Relaxed crystal structures

BiAsO4 (I41/a), relaxed in PBE0:
{"group": "I4_1/a", "origin": 2, "cell": {"a": 5.09, "c": 11.68}, "sites": [["Bi", "4a", 0, 0.25, 0.125], ["As", "4b", 0, 0.25, 0.625], ["O", "16f", 0.1401, 0.0047, 0.7019]]}

BiSbO4 (I41/a), relaxed in r2SCAN:
{"group": "I4_1/a", "origin": 2, "cell": {"a": 5.334, "c": 11.492}, "sites": [["Bi", "4a", 0, 0.25, 0.125], ["Sb", "4b", 0, 0.25, 0.625], ["O", "16f", 0.1756, 1.0032, 0.712]]}
